Relaxed point defects in AgCd2TlSe4 (I-42m)

Each is one defect in a periodic cell, named by the atoms that it adds and removes. Nearby atoms may have rearranged, and its site needn't be the most stable one. Unless it was free, the lattice is the bulk crystal's, which may come from another functional.

One Se vacancy (Ag8Cd16Se31Tl8), relaxed in r2SCAN:
63
Lattice="-12.3395 0 0 0 -12.3395 0 18.5092 18.5092 12.2086" pbc="T T T"
Tl -3.122 -3.122 0.023
Ag 0.016 -6.188 0.055
Ag -6.188 0.016 0.055
Se -4.644 -7.706 1.529
Se -7.706 -4.644 1.529
Se 1.485 -1.578 1.531
Se -1.578 1.485 1.531
Se 1.6 -7.709 1.552
Se -1.534 -4.658 1.562
Se -4.658 -1.534 1.562
Se -7.709 1.6 1.552
Cd 3.451 -0.374 2.718
Cd -0.374 3.451 2.718
Cd -3.125 -6.157 3.078
Cd 3.096 -6.12 3.098
Cd -6.157 -3.125 3.078
Cd -6.12 3.096 3.098
Cd -0.133 -3.045 3.151
Cd -3.045 -0.133 3.151
Se -4.59 -4.59 4.63
Se 1.534 -4.595 4.574
Se -4.595 1.534 4.574
Se 4.629 4.629 4.574
Se 4.598 -1.643 4.655
Se -1.394 -1.394 4.691
Se -1.643 4.598 4.655
Tl 0.62 0.62 5.598
Ag -2.97 -2.97 6.042
Tl 6.193 0 6.107
Tl 0 6.193 6.107
Tl 6.187 6.187 6.154
Ag 9.265 2.936 6.26
Ag 2.936 9.265 6.26
Ag 3.372 3.372 6.461
Se 10.905 1.437 7.572
Se 10.749 7.718 7.628
Se 7.718 10.749 7.628
Se 1.437 10.905 7.572
Se 4.58 1.462 7.684
Se 1.462 4.58 7.684
Se 7.707 4.563 7.651
Se 4.563 7.707 7.651
Cd 9.264 6.12 9.141
Cd 6.12 9.264 9.141
Cd 12.349 9.315 9.056
Cd 9.315 12.349 9.056
Cd 6.129 3.05 9.174
Cd 12.195 2.998 9.18
Cd 3.05 6.129 9.174
Cd 2.998 12.195 9.18
Se 7.661 7.661 10.63
Se 13.791 7.676 10.639
Se 7.676 13.791 10.639
Se 4.619 4.619 10.703
Se 10.791 4.643 10.732
Se 4.643 10.791 10.732
Se 10.809 10.809 10.665
Se 13.861 13.861 10.671
Tl 9.228 9.228 12.099
Ag 6.167 6.167 12.201
Tl 15.359 9.2 12.16
Ag 12.34 12.34 12.196
Tl 9.2 15.359 12.16
